Relaxed structures from a DFT study of Si on Ti's site in a stack of amorphous HfO2 between TiN(001) electrodes with 5.2 more O per nm²

They can include metastable forms and reference structures, such as a clean host or a free molecule. Learned potentials proposed many of the starting structures, and made any amorphous part.

A periodic cell (Hf53N65O118SiTi64), relaxed in r2SCAN:
301
Lattice="10.79 0 0 0 10.79 0 0.7237 -0.3621 28.615" pbc="T T T"
N 2.082 10.218 0.02
Ti 4.325 10.678 0.028
N 3.875 1.913 0.119
Ti 10.07 3.134 0.053
N 9.664 5.214 0.066
N 2.989 6.077 0.095
N 7.193 6.885 0.117
Ti 2.482 8.161 0.057
N 8.842 9.374 0.122
N 6.331 0.261 0.204
N 10.454 1.088 0.224
N 7.973 2.726 0.217
N 1.344 3.545 0.187
N 5.528 4.406 0.172
N 0.502 7.716 0.159
N 4.747 8.575 0.164
Ti 6.378 0.271 2.237
N 8.405 0.661 2.236
Ti 10.436 1.047 2.235
N 1.761 1.492 2.19
Ti 3.877 1.913 2.223
N 5.925 2.32 2.207
Ti 7.959 2.722 2.215
N 10.059 3.153 2.186
Ti 1.361 3.557 2.23
N 3.433 3.988 2.164
Ti 5.526 4.386 2.213
N 7.591 4.812 2.186
Ti 9.649 5.242 2.227
N 0.932 5.643 2.182
Ti 3.002 6.064 2.213
N 5.099 6.482 2.18
Ti 7.195 6.897 2.233
N 9.235 7.308 2.19
Ti 0.477 7.746 2.214
N 2.585 8.15 2.16
Ti 4.697 8.563 2.201
N 6.769 8.972 2.191
Ti 8.856 9.39 2.213
Ti 2.109 10.214 2.208
N 4.246 10.627 2.168
N 0.092 9.801 2.25
N 6.326 0.253 4.345
Ti 1.754 1.495 4.347
N 3.844 1.909 4.315
Ti 5.912 2.33 4.345
N 7.987 2.74 4.347
Ti 10.061 3.161 4.287
N 1.353 3.575 4.333
Ti 3.434 3.979 4.285
N 5.509 4.394 4.321
Ti 7.594 4.813 4.326
N 9.652 5.239 4.334
Ti 0.927 5.642 4.312
N 3.012 6.058 4.306
Ti 5.095 6.463 4.331
N 7.171 6.89 4.314
N 0.517 7.726 4.335
Ti 2.595 8.143 4.312
N 4.674 8.555 4.31
Ti 6.755 8.961 4.335
N 8.819 9.386 4.34
N 2.174 10.214 4.308
Ti 4.251 10.635 4.289
Ti 8.405 0.672 4.409
N 10.473 1.085 4.356
Ti 9.241 7.316 4.354
Ti 10.88 9.806 4.387
Ti 6.278 0.25 6.438
Ti 3.85 1.918 6.406
N 10.066 3.17 6.382
N 3.449 3.98 6.415
Ti 5.517 4.346 6.428
Ti 3.009 6.02 6.404
N 5.095 6.461 6.438
Ti 7.179 6.899 6.405
Ti 0.521 7.716 6.446
Ti 4.677 8.585 6.406
Ti 2.217 10.215 6.42
N 4.248 10.628 6.434
N 8.387 0.674 6.546
Ti 10.46 1.175 6.474
N 1.763 1.508 6.493
N 5.906 2.308 6.461
Ti 8.009 2.74 6.506
Ti 1.336 3.587 6.468
N 7.59 4.807 6.477
Ti 9.666 5.177 6.486
N 0.933 5.647 6.467
N 9.235 7.338 6.473
N 2.599 8.13 6.456
N 6.731 8.973 6.493
Ti 8.785 9.412 6.465
N 10.895 9.815 6.512
N 9.598 5.387 8.441
N 2.997 6.008 8.436
N 10.478 1.147 8.523
Ti 1.819 1.559 8.529
N 3.813 1.924 8.48
N 7.834 2.707 8.489
N 1.524 3.595 8.484
N 5.558 4.353 8.507
Ti 5.149 6.41 8.509
N 7.167 6.891 8.461
N 4.65 8.54 8.523
N 2.2 10.225 8.488
N 6.294 0.238 8.627
Ti 8.335 0.661 8.598
Ti 9.153 7.37 8.642
N 0.552 7.756 8.551
Ti 2.665 8.113 8.598
N 8.772 9.418 8.577
Ti 7.733 4.712 8.692
Ti 0.936 5.536 8.685
Ti 10.965 9.783 8.656
Ti 5.889 2.296 8.831
Ti 6.621 8.952 8.799
Ti 3.442 3.99 8.884
Ti 4.155 -0.067 9.038
Si 10.356 1.967 10.084
O 5.04 6.1 10.344
O 10.043 3.463 10.474
O 0.709 5.769 10.47
O 2.718 7.941 10.485
O 0.3 9.739 10.525
O 9.053 1.063 10.619
O 5.718 2.424 10.639
O 7.674 4.885 10.591
O 9.351 7.387 10.568
O 6.386 8.533 10.634
O 3.89 0.387 10.712
O 1.072 1.502 10.659
O 3.669 3.792 10.673
Hf 0.723 7.791 11.207
Hf 5.809 4.42 11.316
Hf 9.675 5.219 11.514
Hf 4.45 7.584 11.588
Hf 8.001 8.461 11.906
Hf 3.775 2.081 12.056
Hf 0.838 0.062 12.226
O 7.347 10.457 12.313
Hf 8.4 1.36 12.582
O 7.277 2.944 12.611
O 1.641 9.036 12.644
O 5.603 6.131 12.691
O 10.918 6.588 12.673
O 9.767 9.052 12.723
O 8.358 6.542 12.814
O 3.061 6.778 12.862
O 4.86 3.694 13.043
O 4.553 9.021 12.965
O 2.454 0.871 13.084
O 10.377 1.369 13.136
O 2.412 3.448 13.082
O 10.03 4.152 13.11
O 4.931 1.184 13.597
O 7.043 8.348 13.728
Hf 3.365 5.146 13.971
Hf 6.097 10.134 14.014
Hf 0.655 3.275 14.129
Hf 9.8 7.495 14.12
Hf 2.855 8.578 14.238
Hf 6.712 6.336 14.398
O 7.47 1.09 14.491
Hf 6.263 2.859 14.466
O 7.442 4.496 14.72
O 1.588 4.937 14.998
O 0.838 7.798 14.977
Hf 3.295 0.939 15.193
O 4.968 5.199 15.225
O 4.391 9.864 15.231
O 1.869 10.124 15.192
O 8.616 6.499 15.539
O 3.227 6.96 15.468
O 9.284 8.906 15.519
O 1.696 2.096 15.595
O 10.156 3.336 15.82
O 10.087 0.672 15.887
O 4.75 2.397 15.888
O 6.836 9.934 16.004
O 6.219 7.315 16.164
Hf 11.021 9.578 16.294
O 7.372 2.732 16.446
Hf 8.721 4.557 16.394
Hf 8.195 0.732 16.55
Hf 1.38 6.478 16.556
Hf 7.906 8.221 17.05
Hf 4.593 6.385 17.067
O 3.526 0.419 17.186
Hf 11.146 2.021 17.165
O 10.505 5.522 17.21
Hf 5.085 9.819 17.3
O 0.661 8.06 17.531
O 4.018 8.236 17.636
Hf 5.672 2.749 17.702
O 8.976 9.9 17.771
O 0.782 0.08 17.855
O 6.452 0.787 17.912
O 5.776 4.755 17.861
O 2.759 5.796 17.873
O 9.344 1.687 18.143
O 8.192 6.678 18.289
O 8.417 4.318 18.358
O 6.501 8.848 18.483
O 1.738 2.235 18.629
Hf 2.641 0.423 19.039
Hf 9.959 5.895 19.131
O 4.513 2.03 19.229
O 4.932 6.488 19.365
O 4.551 10.23 19.43
Hf 10.081 10.487 19.428
O 10.682 3.934 19.454
Hf 6.872 5.479 19.601
O 6.806 2.839 19.651
Hf 8.881 2.855 19.87
O 9.687 8.366 19.873
Hf 6.282 0.66 19.991
Hf 2.934 6.104 20.005
O 0.938 6.542 19.989
O 1.315 9.904 19.979
O 2.948 4.105 20.141
O 8.312 0.665 20.338
Hf 5.258 8.36 20.264
O 10.59 1.509 20.482
Hf 1.278 2.958 20.632
O 8.667 5.067 20.642
O 7.15 7.292 20.591
O 3.071 8.017 20.775
O 2.662 1.337 20.864
Hf 4.463 3.038 21.018
Hf 0.792 8.316 21.076
O 5.66 4.659 21.326
O 6.431 9.761 21.265
Hf 8.499 8.463 21.622
O 10.158 9.895 21.575
O 5.524 1.435 21.747
O 8.909 2.879 21.976
O 0.589 4.313 22.043
O 2.99 5.911 22.134
O 9.89 7.127 22.121
O 5.225 7.417 22.157
Hf 9.579 0.962 22.364
O 3.882 9.99 22.409
O 3.028 2.998 22.55
Hf 9.439 4.989 22.668
Hf 2.731 0.813 22.869
O 0.708 1.411 22.988
O 1.407 8.364 23.02
O 8.147 10.306 22.958
Hf 3.477 7.859 23.07
Hf 5.814 -0.158 23.161
Hf 5.869 5.611 23.168
O 7.732 5.993 23.195
Hf 2.013 4.738 23.466
O 4.239 1.159 24.21
O 10.892 5.739 24.19
O 6.42 3.772 24.25
O 6.835 1.124 24.4
O 9.301 3.88 24.416
O 3.947 4.518 24.397
O 6.569 9.198 24.449
O 9.449 1.177 24.528
O 1.863 -0.039 24.566
O 2.414 6.614 24.61
O 4.963 6.807 24.57
O 9.648 8.826 24.588
O 4.023 9.086 24.683
O 1.228 3.355 24.844
Hf 11.22 7.714 24.763
Hf 4.872 2.834 25.109
Hf 8.305 10.167 25.12
Hf 11.404 1.468 25.211
Hf 7.927 2.623 25.247
Hf 10.498 4.613 25.96
Hf 5.579 8.275 25.953
Hf 3.671 5.781 26.07
Hf 2.949 9.931 26.104
O 1.223 8.834 26.358
O 6.235 2.524 26.566
O 10.167 6.674 26.561
O 10.229 -0.21 26.736
O 8.078 0.981 26.734
O 2.259 1.055 26.737
O 8.477 4.215 26.726
O 1.687 5.252 26.748
O 7.502 8.816 26.726
O 10.63 2.67 26.791
O 4.028 3.785 26.757
O 5.685 6.256 26.79
O 3.585 7.808 26.811
O 4.938 10.149 26.788
Ti 11.345 9.556 28.044
Ti 9.12 0.391 28.213
Ti 6.712 1.909 28.242
Ti 9.993 6.884 28.367
Ti 8.279 4.441 28.514
Ti 2.446 1.151 28.571
Ti 4.173 3.582 28.609
Ti 1.668 5.251 28.588
Ti 5.873 6.121 28.587
Ti 7.523 8.616 28.555

A periodic cell (Hf53N65O118SiTi64), relaxed in r2SCAN:
301
Lattice="10.79 0 0 0 10.79 0 0.7237 -0.3621 28.615" pbc="T T T"
Ti 10.062 3.133 0.048
N 2.077 10.215 0.025
Ti 4.317 10.676 0.025
N 3.87 1.915 0.128
N 9.658 5.214 0.078
N 2.983 6.072 0.107
N 7.185 6.884 0.122
Ti 2.473 8.166 0.059
N 8.833 9.371 0.125
N 6.321 0.262 0.208
N 10.441 1.089 0.229
N 7.965 2.727 0.226
N 1.337 3.546 0.19
N 5.521 4.405 0.18
N 0.495 7.717 0.164
N 4.735 8.576 0.17
Ti 6.366 0.281 2.241
N 8.397 0.661 2.241
Ti 10.434 1.047 2.24
N 1.753 1.492 2.186
Ti 3.871 1.909 2.232
N 5.917 2.321 2.22
Ti 7.956 2.728 2.231
N 10.054 3.155 2.192
Ti 1.353 3.554 2.239
N 3.426 3.986 2.175
Ti 5.518 4.376 2.223
N 7.584 4.813 2.192
Ti 9.644 5.243 2.233
N 0.925 5.645 2.188
Ti 2.995 6.068 2.223
N 5.089 6.482 2.185
Ti 7.188 6.886 2.236
N 9.228 7.306 2.193
Ti 0.466 7.749 2.216
N 2.576 8.151 2.165
Ti 4.69 8.571 2.205
N 6.758 8.972 2.19
Ti 8.843 9.391 2.22
Ti 2.102 10.217 2.213
N 4.237 10.63 2.173
N 0.084 9.803 2.254
N 6.314 0.251 4.343
Ti 1.747 1.505 4.317
N 3.834 1.912 4.336
Ti 10.061 3.149 4.304
Ti 3.425 3.979 4.305
N 5.502 4.393 4.33
Ti 7.585 4.81 4.335
N 9.648 5.238 4.334
Ti 0.926 5.639 4.314
N 3.002 6.058 4.311
Ti 5.075 6.462 4.335
N 7.161 6.891 4.309
N 0.509 7.73 4.336
Ti 2.579 8.144 4.317
N 4.657 8.554 4.313
Ti 6.736 8.96 4.334
N 8.809 9.384 4.332
N 2.164 10.224 4.324
Ti 4.232 10.637 4.3
Ti 8.399 0.667 4.408
N 10.466 1.087 4.371
Ti 5.91 2.329 4.366
N 7.985 2.736 4.361
N 1.348 3.575 4.351
Ti 9.239 7.325 4.359
Ti 10.873 9.822 4.392
Ti 6.242 0.246 6.42
Ti 3.814 1.913 6.448
N 10.069 3.173 6.4
N 3.442 3.982 6.44
Ti 5.518 4.335 6.43
Ti 2.986 6.025 6.399
N 5.079 6.459 6.436
Ti 7.167 6.888 6.387
Ti 0.515 7.742 6.448
Ti 4.647 8.583 6.404
Ti 8.773 9.384 6.424
Ti 2.194 10.251 6.448
N 4.226 10.631 6.449
N 8.367 0.649 6.54
Ti 10.495 1.171 6.497
N 1.751 1.521 6.503
N 5.914 2.308 6.503
Ti 8.033 2.754 6.485
Ti 1.331 3.57 6.485
N 7.588 4.806 6.484
Ti 9.67 5.195 6.48
N 0.93 5.653 6.474
N 9.232 7.331 6.47
N 2.579 8.141 6.464
N 6.71 8.955 6.473
N 10.879 9.832 6.523
N 9.603 5.386 8.447
N 3.812 1.93 8.527
N 1.516 3.617 8.511
N 5.565 4.346 8.515
N 2.983 6.029 8.451
Ti 5.091 6.407 8.506
N 7.16 6.872 8.464
N 4.613 8.522 8.52
N 2.165 10.248 8.509
N 6.256 0.2 8.591
Ti 8.19 0.439 8.553
N 10.454 1.203 8.593
N 8.034 2.713 8.561
Ti 9.199 7.382 8.637
N 0.526 7.788 8.559
Ti 2.625 8.096 8.623
N 8.728 9.375 8.57
Ti 7.695 4.886 8.687
Ti 0.921 5.547 8.724
Ti 10.982 9.858 8.676
Ti 5.885 2.326 8.831
Ti 6.594 8.848 8.802
Ti 1.779 1.66 8.851
Ti 3.466 4.01 8.873
Ti 4.185 -0.093 9.016
Si 9.452 2.323 9.573
O 5.039 6.138 10.348
O 8.713 1.116 10.474
O 10.021 3.437 10.522
O 0.675 5.799 10.487
O 2.646 7.974 10.5
O 11.035 9.834 10.541
O 5.712 2.425 10.621
O 7.655 4.906 10.582
O 9.327 7.377 10.565
O 6.362 8.502 10.621
O 4.127 0.214 10.716
O 1.858 1.531 10.726
O 3.716 3.862 10.673
Hf 5.775 4.443 11.316
Hf 0.634 7.855 11.278
Hf 9.655 5.217 11.563
Hf 4.384 7.607 11.587
Hf 7.958 8.393 11.919
Hf 3.768 2.04 11.957
Hf 1.029 0.21 12.089
O 7.391 10.385 12.32
Hf 8.45 1.302 12.52
O 7.334 2.889 12.579
O 1.612 9.123 12.644
O 5.512 6.109 12.717
O 10.914 6.559 12.699
O 9.742 8.902 12.69
O 8.324 6.471 12.822
O 3.008 6.809 12.862
O 10.455 1.351 12.979
O 2.429 3.451 13.048
O 4.881 3.652 13.027
O 4.547 9.014 12.97
O 10.034 4.141 13.14
O 2.58 0.848 13.174
O 5.009 1.15 13.568
O 7.014 8.295 13.738
Hf 3.397 5.148 13.917
Hf 6.114 10.122 14.008
Hf 0.706 3.302 14.129
Hf 9.774 7.451 14.14
Hf 2.84 8.613 14.244
Hf 6.309 2.779 14.41
Hf 6.664 6.31 14.425
O 7.538 1.047 14.458
O 7.406 4.471 14.708
O 1.625 4.952 14.972
O 0.825 7.809 14.966
Hf 3.344 0.947 15.194
O 4.931 5.237 15.236
O 4.413 9.863 15.24
O 1.902 10.122 15.256
O 3.223 7.023 15.493
O 9.275 8.887 15.509
O 1.729 2.107 15.584
O 8.572 6.471 15.553
O 10.183 3.32 15.809
O 10.113 0.663 15.858
O 4.789 2.395 15.863
O 6.851 9.931 16.002
O 6.209 7.324 16.189
Hf 11.022 9.567 16.286
O 7.403 2.699 16.422
Hf 8.723 4.519 16.364
Hf 8.222 0.713 16.533
Hf 1.391 6.488 16.538
Hf 11.174 2.005 17.145
Hf 4.584 6.396 17.08
Hf 7.911 8.213 17.052
O 3.563 0.43 17.2
O 10.508 5.518 17.17
Hf 5.103 9.821 17.302
O 0.646 8.043 17.531
Hf 5.697 2.749 17.682
O 4.039 8.245 17.703
O 0.8 0.07 17.847
O 5.793 4.757 17.845
O 9.003 9.894 17.755
O 6.471 0.784 17.904
O 2.751 5.805 17.876
O 9.371 1.675 18.134
O 8.434 4.314 18.332
O 8.205 6.684 18.305
O 6.526 8.861 18.493
O 1.751 2.23 18.624
Hf 2.655 0.42 19.035
Hf 9.98 5.887 19.095
O 4.536 2.047 19.218
O 10.701 3.936 19.437
O 4.94 6.472 19.373
O 4.569 10.243 19.441
Hf 10.095 10.494 19.42
O 6.832 2.842 19.634
Hf 6.889 5.48 19.59
Hf 8.9 2.855 19.855
O 9.69 8.388 19.874
Hf 6.298 0.665 19.979
Hf 2.934 6.112 20.004
O 0.936 6.546 19.994
O 1.324 9.908 19.98
O 2.957 4.112 20.136
Hf 5.266 8.36 20.248
O 8.328 0.666 20.333
O 10.603 1.515 20.482
Hf 1.292 2.961 20.621
O 8.687 5.069 20.623
O 7.154 7.29 20.591
O 3.076 8.021 20.778
O 2.68 1.34 20.859
Hf 4.472 3.042 21.008
Hf 0.79 8.322 21.076
O 5.675 4.653 21.326
O 6.443 9.761 21.259
Hf 8.501 8.473 21.61
O 10.168 9.905 21.583
O 5.541 1.444 21.736
O 8.917 2.885 21.965
O 0.595 4.314 22.035
O 2.997 5.914 22.134
O 9.892 7.141 22.129
O 5.232 7.42 22.154
Hf 9.586 0.969 22.361
O 3.897 9.994 22.418
O 3.03 3.002 22.543
Hf 9.444 4.991 22.653
Hf 2.738 0.817 22.866
O 0.713 1.416 22.993
O 1.413 8.371 23.021
O 8.146 10.317 22.961
Hf 5.831 -0.143 23.142
Hf 3.484 7.862 23.066
Hf 5.877 5.618 23.157
O 7.74 5.993 23.187
Hf 2.017 4.737 23.458
O 4.243 1.167 24.202
O 10.892 5.741 24.185
O 6.425 3.784 24.257
O 6.834 1.144 24.398
O 9.302 3.884 24.412
O 3.944 4.514 24.4
O 9.452 1.18 24.532
O 6.556 9.217 24.454
O 1.867 -0.033 24.567
O 2.413 6.61 24.609
O 4.966 6.805 24.569
O 9.642 8.828 24.596
Hf 11.218 7.718 24.747
O 4.002 9.073 24.694
O 1.227 3.361 24.848
Hf 4.88 2.836 25.104
Hf 8.302 10.172 25.122
Hf 11.408 1.473 25.209
Hf 7.931 2.63 25.248
Hf 5.569 8.276 25.947
Hf 10.497 4.618 25.952
Hf 3.665 5.78 26.067
Hf 2.936 9.931 26.109
O 1.212 8.832 26.357
O 6.235 2.53 26.571
O 10.162 6.671 26.564
O 10.215 -0.215 26.742
O 8.072 0.984 26.74
O 2.244 1.051 26.747
O 8.478 4.22 26.729
O 7.492 8.815 26.729
O 10.624 2.673 26.793
O 4.025 3.782 26.76
O 1.684 5.253 26.755
O 5.676 6.255 26.796
O 3.577 7.801 26.819
O 4.928 10.151 26.791
Ti 11.333 9.556 28.041
Ti 9.111 0.39 28.22
Ti 6.708 1.91 28.241
Ti 9.987 6.883 28.366
Ti 8.273 4.439 28.517
Ti 2.437 1.151 28.587
Ti 4.167 3.58 28.604
Ti 1.666 5.247 28.593
Ti 5.862 6.119 28.591
Ti 7.514 8.614 28.555

A periodic cell (Hf53N65O118SiTi64), relaxed in r2SCAN:
301
Lattice="10.79 0 0 0 10.79 0 0.7237 -0.3621 28.615" pbc="T T T"
Ti 3.444 3.944 0.013
N 2.087 10.219 0.032
Ti 4.318 10.677 0.041
N 3.881 1.916 0.135
Ti 10.078 3.136 0.059
N 9.665 5.216 0.08
N 2.987 6.079 0.112
N 7.189 6.889 0.121
Ti 2.48 8.162 0.072
N 8.842 9.377 0.118
N 6.325 0.265 0.213
N 10.454 1.093 0.228
N 7.968 2.727 0.223
N 1.347 3.547 0.196
N 5.529 4.404 0.187
N 0.504 7.72 0.167
N 4.747 8.576 0.174
Ti 6.372 0.275 2.231
N 8.405 0.662 2.21
Ti 10.444 1.039 2.238
N 1.763 1.491 2.199
Ti 3.889 1.916 2.248
N 5.922 2.322 2.245
Ti 7.954 2.732 2.226
N 10.061 3.155 2.192
N 3.435 3.986 2.185
Ti 5.521 4.387 2.226
N 7.591 4.814 2.192
Ti 9.652 5.247 2.232
N 0.934 5.642 2.195
Ti 3.005 6.062 2.235
N 5.097 6.483 2.193
Ti 7.192 6.891 2.241
N 9.237 7.307 2.19
Ti 0.479 7.751 2.23
N 2.587 8.152 2.178
Ti 4.696 8.57 2.22
N 6.767 8.978 2.197
Ti 8.855 9.387 2.207
N 0.095 9.801 2.25
Ti 2.115 10.219 2.222
N 4.248 10.631 2.198
Ti 1.362 3.551 2.253
Ti 8.41 0.676 4.344
Ti 1.756 1.494 4.337
Ti 10.07 3.142 4.299
Ti 3.431 3.975 4.311
N 5.509 4.398 4.336
Ti 7.598 4.815 4.334
N 9.657 5.231 4.335
Ti 0.923 5.634 4.326
N 3.011 6.059 4.325
Ti 5.093 6.479 4.348
N 7.171 6.895 4.309
N 0.518 7.726 4.342
Ti 2.588 8.151 4.334
N 4.67 8.559 4.323
N 8.824 9.392 4.339
N 2.169 10.22 4.341
Ti 4.251 10.635 4.333
N 6.332 0.256 4.361
N 10.477 1.085 4.376
N 3.842 1.91 4.352
Ti 5.922 2.317 4.415
N 7.994 2.736 4.356
N 1.356 3.569 4.362
Ti 9.247 7.311 4.351
Ti 6.755 8.98 4.362
Ti 10.879 9.818 4.387
N 8.406 0.683 6.425
N 10.075 3.16 6.402
Ti 5.521 4.363 6.447
Ti 3.002 6.014 6.41
N 5.093 6.47 6.447
Ti 7.194 6.897 6.382
Ti 0.517 7.717 6.444
Ti 4.636 8.572 6.419
Ti 6.367 0.277 6.521
Ti 10.428 1.152 6.539
N 1.743 1.511 6.531
Ti 3.816 1.92 6.457
N 5.923 2.322 6.517
Ti 8.049 2.705 6.497
Ti 1.335 3.551 6.489
N 3.447 3.98 6.464
N 7.595 4.81 6.471
Ti 9.682 5.162 6.481
N 0.936 5.636 6.487
N 9.248 7.314 6.45
N 2.581 8.135 6.478
N 6.742 8.972 6.464
Ti 8.828 9.461 6.483
N 10.882 9.828 6.533
Ti 2.146 10.251 6.477
N 4.244 10.631 6.51
N 7.194 6.905 8.446
N 3.812 1.916 8.521
N 7.96 2.783 8.521
N 1.521 3.593 8.537
N 9.617 5.322 8.453
N 3.006 6.015 8.485
Ti 5.119 6.47 8.53
N 4.624 8.54 8.513
Ti 6.781 8.935 8.547
N 8.836 9.283 8.477
N 2.169 10.222 8.516
N 6.262 0.233 8.629
Ti 5.906 2.315 8.607
N 5.572 4.382 8.552
Ti 7.677 4.856 8.638
Ti 9.237 7.328 8.612
N 0.51 7.735 8.575
Ti 2.595 8.093 8.604
N 10.463 1.149 8.654
Ti 0.931 5.519 8.712
Ti 10.793 9.858 8.691
Ti 1.787 1.638 8.813
Ti 3.485 4.013 8.849
Ti 4.149 10.602 8.759
Si 9.186 2.033 9.502
O 5.212 6.279 10.405
O 6.594 8.937 10.447
O 7.652 4.932 10.534
O 0.602 5.679 10.504
O 2.556 7.908 10.509
O 4.489 0.032 10.65
Ti 6.383 0.243 10.61
O 8.385 1.053 10.612
O 9.303 7.296 10.572
O 11.014 9.776 10.563
O 2.022 1.435 10.733
O 5.743 2.209 10.661
O 9.699 3.097 10.667
O 3.809 3.868 10.677
Hf 5.811 4.387 11.327
Hf 0.571 7.774 11.274
Hf 9.566 5.164 11.487
Hf 4.194 7.476 11.642
Hf 3.771 2.037 11.936
Hf 7.942 8.351 11.875
Hf 1.103 0.151 12.059
O 7.163 10.426 12.28
Hf 8.798 2.028 12.454
O 7.221 3.237 12.508
O 10.808 6.43 12.71
O 9.674 8.846 12.666
O 1.565 9.045 12.653
O 5.366 5.994 12.79
O 8.251 6.403 12.786
O 2.869 6.703 12.89
O 10.684 1.379 13.022
O 2.392 3.379 13.021
O 4.816 3.572 13.05
O 9.848 3.844 13.048
O 4.505 8.905 12.965
O 2.703 0.719 13.14
O 5.088 1.107 13.581
O 6.999 8.253 13.688
Hf 3.422 5.06 13.911
Hf 6.044 10.053 13.972
Hf 0.708 3.264 14.14
Hf 9.719 7.423 14.136
O 7.812 1.341 14.29
Hf 2.77 8.594 14.281
Hf 6.326 2.763 14.402
Hf 6.614 6.293 14.432
O 7.367 4.479 14.776
O 1.623 4.92 14.957
O 0.777 7.779 14.952
Hf 3.351 0.93 15.186
O 4.369 9.826 15.226
O 4.89 5.244 15.287
O 1.869 10.118 15.261
O 1.723 2.097 15.541
O 8.549 6.461 15.545
O 3.193 7.052 15.532
O 9.242 8.883 15.484
O 10.146 0.67 15.839
O 4.784 2.393 15.84
O 10.17 3.329 15.799
O 6.847 10.057 15.892
O 6.188 7.377 16.168
Hf 10.983 9.559 16.284
O 7.385 2.696 16.44
Hf 8.707 4.524 16.397
Hf 8.252 0.767 16.454
Hf 1.374 6.472 16.537
Hf 11.178 2.002 17.148
Hf 4.569 6.415 17.107
Hf 7.912 8.216 17.062
O 3.563 0.432 17.184
O 10.497 5.502 17.183
Hf 5.115 9.838 17.281
O 0.634 8.033 17.518
Hf 5.679 2.747 17.678
O 4.056 8.268 17.737
O 9.016 9.911 17.707
O 0.798 0.067 17.838
O 6.461 0.783 17.885
O 5.79 4.761 17.85
O 2.739 5.811 17.88
O 9.375 1.692 18.102
O 8.208 6.677 18.278
O 8.422 4.309 18.353
O 6.547 8.887 18.457
O 1.752 2.224 18.618
Hf 2.653 0.412 19.034
Hf 9.97 5.877 19.115
O 4.524 2.045 19.211
O 10.697 3.932 19.45
O 4.924 6.469 19.375
O 4.571 10.248 19.426
Hf 10.091 10.488 19.407
O 6.825 2.829 19.626
Hf 6.87 5.467 19.605
Hf 8.897 2.845 19.856
O 9.67 8.402 19.852
Hf 6.299 0.663 19.961
Hf 2.92 6.104 20.021
O 0.926 6.55 19.995
O 1.318 9.902 19.971
O 2.946 4.103 20.131
Hf 5.242 8.36 20.246
O 8.329 0.657 20.304
O 10.6 1.506 20.468
Hf 1.288 2.951 20.644
O 8.674 5.065 20.63
O 7.138 7.291 20.563
O 3.068 8.021 20.776
O 2.679 1.327 20.856
Hf 4.462 3.031 21.007
Hf 0.781 8.324 21.085
O 6.443 9.753 21.241
O 5.667 4.648 21.318
Hf 8.485 8.484 21.59
O 10.165 9.901 21.575
O 5.543 1.438 21.724
O 8.917 2.874 21.959
O 0.589 4.316 22.039
O 2.993 5.91 22.136
O 9.87 7.14 22.099
O 5.221 7.417 22.145
Hf 9.593 0.963 22.363
O 3.9 9.989 22.413
O 3.014 3 22.53
Hf 9.438 4.996 22.662
Hf 2.741 0.811 22.872
O 8.143 10.313 22.946
O 0.718 1.413 22.977
O 1.407 8.362 23.022
Hf 5.839 -0.144 23.139
Hf 3.481 7.864 23.076
Hf 5.862 5.607 23.164
O 7.724 5.983 23.183
Hf 2.008 4.741 23.47
O 4.254 1.175 24.191
O 10.886 5.748 24.184
O 6.416 3.776 24.256
O 6.851 1.127 24.397
O 9.298 3.885 24.411
O 3.938 4.513 24.4
O 6.558 9.212 24.448
O 9.459 1.177 24.525
O 1.873 -0.028 24.571
O 2.411 6.612 24.613
O 4.963 6.807 24.566
O 9.65 8.835 24.592
O 4.004 9.078 24.697
O 1.224 3.358 24.842
Hf 11.218 7.719 24.778
Hf 4.871 2.84 25.12
Hf 8.301 10.172 25.124
Hf 11.409 1.47 25.224
Hf 7.932 2.626 25.252
Hf 10.496 4.619 25.961
Hf 5.572 8.277 25.953
Hf 3.666 5.782 26.079
Hf 2.945 9.934 26.122
O 1.222 8.836 26.365
O 6.239 2.527 26.569
O 10.173 6.675 26.565
O 10.236 -0.199 26.741
O 8.08 0.979 26.735
O 2.26 1.056 26.749
O 8.483 4.219 26.73
O 7.496 8.821 26.726
O 10.633 2.677 26.796
O 4.032 3.79 26.77
O 1.687 5.251 26.757
O 5.678 6.258 26.797
O 3.583 7.804 26.824
O 4.935 10.15 26.798
Ti 11.345 9.56 28.054
Ti 9.122 0.397 28.221
Ti 6.705 1.915 28.246
Ti 9.999 6.887 28.379
Ti 8.278 4.441 28.523
Ti 2.447 1.154 28.596
Ti 1.671 5.249 28.602
Ti 5.87 6.129 28.597
Ti 7.518 8.612 28.555
